Relaxed crystal structures

Ca3Sn5 (P-62m), relaxed in r2SCAN:
{"group": "P-62m", "cell": {"a": 7.644, "c": 4.601}, "sites": [["Ca", "3f", 0.6322, 0, 0], ["Sn", "2d", "1/3", "2/3", 0.5], ["Sn", "3g", 0.247, 0, 0.5]]}

CaTlSn2 (P4/mmm), relaxed in r2SCAN:
{"group": "P4/mmm", "cell": {"a": 4.665, "c": 5.004}, "sites": [["Ca", "1a", 0, 0, 0], ["Tl", "1c", 0.5, 0.5, 0], ["Sn", "2e", 0, 0.5, 0.5]]}

Li4PtSn3 (R-3m), relaxed in r2SCAN:
{"group": "R-3m", "cell": {"a": 4.596, "c": 47.02}, "sites": [["Li", "6c", 0, 0, 0.031], ["Sn", "6c", 0, 0, 0.0905], ["Li", "6c", 0, 0, 0.1575], ["Pt", "6c", 0, 0, 0.2177], ["Li", "6c", 0, 0, 0.2761], ["Sn", "6c", 0, 0, 0.3482], ["Li", "6c", 0, 0, 0.4085], ["Sn", "6c", 0, 0, 0.4684]]}

Ca3Sn5 (P21/m), relaxed in r2SCAN:
{"group": "P2_1/m", "cell": {"a": 5.129, "b": 4.44, "c": 21.502, "beta": 96.99}, "sites": [["Sn", "2e", 0.1225, 0.25, 0.0363], ["Sn", "2e", 0.9333, 0.25, 0.1595], ["Sn", "2e", 0.256, 0.75, 0.2061], ["Sn", "2e", 0.0717, 0.75, 0.3283], ["Sn", "2e", 0.2556, 0.25, 0.4105], ["Ca", "2e", 0.5701, 0.75, 0.0851], ["Ca", "2e", 0.6039, 0.25, 0.2854], ["Ca", "2e", 0.7263, 0.75, 0.4391]]}

Sr3Sn5 (P-62m), relaxed in r2SCAN:
{"group": "P-62m", "cell": {"a": 7.86, "c": 4.895}, "sites": [["Sr", "3f", 0.6416, 0, 0], ["Sn", "2d", "1/3", "2/3", 0.5], ["Sn", "3g", 0.263, 0, 0.5]]}

Sr3TlSn3Bi (Pm), relaxed in r2SCAN:
{"group": "Pm", "cell": {"a": 7.97, "b": 4.877, "c": 7.983, "beta": 120.35}, "sites": [["Sr", "1a", 0.64, 0, 0], ["Sr", "1a", -0.0059, 0, 0.6317], ["Sr", "1a", 0.3491, 0, 0.3461], ["Tl", "1b", 0.3352, 0.5, 0.6549], ["Sn", "1b", 0.6676, 0.5, 0.3402], ["Bi", "1b", 0.254, 0.5, -0.0077], ["Sn", "1b", 0.9862, 0.5, 0.2609], ["Sn", "1b", 0.7444, 0.5, 0.742]]}

Na4Sn5Bi3 (R3m), relaxed in r2SCAN:
{"group": "R3m", "cell": {"a": 8.993, "c": 16.925}, "sites": [["Na", "3a", 0, 0, 0], ["Na", "9b", 0.4906, 0.5094, 0.0005], ["Sn", "3a", 0, 0, 0.2064], ["Bi", "9b", 0.5002, 0.4998, 0.2085], ["Sn", "3a", 0, 0, 0.7858], ["Sn", "9b", 0.4964, 0.5036, 0.7918]]}

Li4Sn5Bi3 (R3m), relaxed in r2SCAN:
{"group": "R3m", "cell": {"a": 9.003, "c": 14.034}, "sites": [["Li", "3a", 0, 0, 0], ["Li", "9b", 0.4852, 0.5148, 0.0024], ["Sn", "3a", 0, 0, 0.2165], ["Bi", "9b", 0.5001, 0.4999, 0.2208], ["Sn", "3a", 0, 0, 0.7741], ["Sn", "9b", 0.4965, 0.5035, 0.7822]]}
